Relaxed structures: Ge0.875Sn0.125/Si0.59375Ge0.40625 on Ge0.9Sn0.1(001)

Each layer is strained to the substrate's lattice, and an alloy is one quasirandom cell.

Bulk Si0.59375Ge0.40625, strained in its (001) plane (13 Ge and 19 Si atoms), relaxed in r2SCAN+rVV10:
32
Lattice="8.1162 0 0 0 8.1162 0 0 0 10.6865" pbc="T T T"
Ge 0.015 0.026 0.694
Ge 0.011 4.033 0.7
Si 4.047 4.089 0.708
Ge 4.043 8.084 0.704
Si 2.054 4.057 2.037
Si 6.062 4.082 2.005
Si 6.092 8.094 2.029
Si 2.025 0.002 2.061
Si 2.04 2.036 3.346
Ge 6.076 2.04 3.35
Si 2.006 6.081 3.325
Si 6.11 6.077 3.328
Si 0.009 6.053 4.636
Si 4.024 2.033 4.686
Si 0.034 2.062 4.657
Ge 4.05 6.085 4.665
Si 4.045 0.028 5.982
Si 4.022 4.031 5.999
Si 0.037 4.064 5.976
Ge 0.013 8.11 5.957
Ge 6.06 0.005 7.313
Si 2.027 4.057 7.336
Ge 6.09 4.052 7.285
Ge 2.057 0.001 7.364
Ge 6.11 2.037 8.698
Si 2.007 2.062 8.68
Si 2.062 6.053 8.672
Ge 6.052 6.077 8.689
Si 0.03 2.035 10.016
Ge 4.027 2.064 10.045
Ge 0.034 6.083 10.007
Si 4.023 6.052 10.036

A superlattice of the two layers (61 Ge, 30 Si and 5 Sn atoms), relaxed in r2SCAN:
96
Lattice="8.1162 0 0 0 8.1162 0 0 0 33.3908" pbc="T T T"
Ge 4.072 4.035 0.745
Ge 8.102 4.085 0.686
Ge 8.114 8.085 0.697
Ge 4.063 0.02 0.765
Ge 2.008 4.083 2.087
Ge 2.007 8.086 2.134
Ge 6.109 4.063 2.153
Ge 6.113 8.105 2.154
Ge 1.937 2.052 3.442
Ge 6.186 2.026 3.54
Ge 2.037 6.056 3.56
Ge 6.083 6.083 3.595
Ge 0.053 2.046 4.981
Sn 4.015 2.042 4.977
Ge 0.022 6.066 4.973
Ge 4.039 6.059 5.025
Ge 0.104 8.103 6.343
Ge 0.026 4.068 6.429
Ge 4.044 4.118 6.542
Ge 3.939 8.038 6.456
Sn 6.114 0.053 7.846
Ge 6.128 4.027 7.86
Ge 1.999 4.09 7.937
Ge 1.985 8.077 7.925
Ge 1.946 2.026 9.297
Ge 6.185 2.126 9.372
Ge 2.008 6.085 9.419
Sn 6.092 6.013 9.507
Sn 4.045 2.049 10.846
Ge 0.028 2.05 10.844
Ge 0.108 6.077 10.945
Ge 3.94 6.071 10.959
Ge 0.024 0.006 12.291
Ge 0.049 4.059 12.318
Ge 4.011 4.121 12.423
Ge 4.037 8.055 12.384
Ge 6.12 4.091 13.723
Ge 6.115 8.082 13.727
Ge 1.995 4.061 13.816
Ge 2.002 8.114 13.773
Ge 6.167 2.03 15.081
Ge 1.951 2.019 15.163
Ge 2.008 6.096 15.214
Ge 6.109 6.084 15.197
Sn 4.081 2.047 16.634
Ge 8.095 2.024 16.594
Ge 4.06 6.069 16.617
Ge 8.115 6.093 16.627
Ge 8.107 0.004 18.033
Ge 8.112 4.056 18.018
Si 4.062 4.159 18.087
Ge 4.067 8.021 18.11
Si 2.043 4.074 19.375
Si 6.073 4.104 19.374
Si 2.012 8.105 19.407
Si 6.104 8.075 19.421
Si 2.036 2.039 20.686
Ge 6.078 2.046 20.711
Si 1.988 6.081 20.693
Si 6.128 6.074 20.726
Si 4.018 2.035 22.042
Si 0.038 2.065 22.02
Si 0.015 6.051 22.031
Ge 4.044 6.083 22.031
Ge 0.016 0 23.337
Si 4.04 0.031 23.349
Si 4.017 4.029 23.369
Si 0.042 4.058 23.358
Ge 2.06 0.003 24.747
Ge 6.055 0.008 24.692
Ge 6.088 4.049 24.662
Si 2.029 4.053 24.717
Ge 6.107 2.038 26.087
Si 2.01 2.064 26.066
Si 2.064 6.05 26.054
Ge 6.049 6.075 26.074
Si 0.034 2.035 27.404
Ge 4.023 2.067 27.437
Si 4.019 6.048 27.429
Ge 0.037 6.08 27.396
Ge 0.022 0.028 28.772
Ge 0.014 4.03 28.785
Si 4.043 4.086 28.799
Ge 4.036 8.086 28.777
Si 2.053 4.053 30.141
Si 6.064 4.077 30.092
Si 6.088 8.096 30.09
Si 2.029 0.003 30.155
Ge 6.077 2.024 31.434
Si 2.008 6.085 31.427
Si 6.108 6.089 31.39
Si 2.039 2.029 31.463
Ge 4.07 6.091 32.748
Si 8.104 6.085 32.706
Si 0.018 2.027 32.766
Si 4.04 2.022 32.787
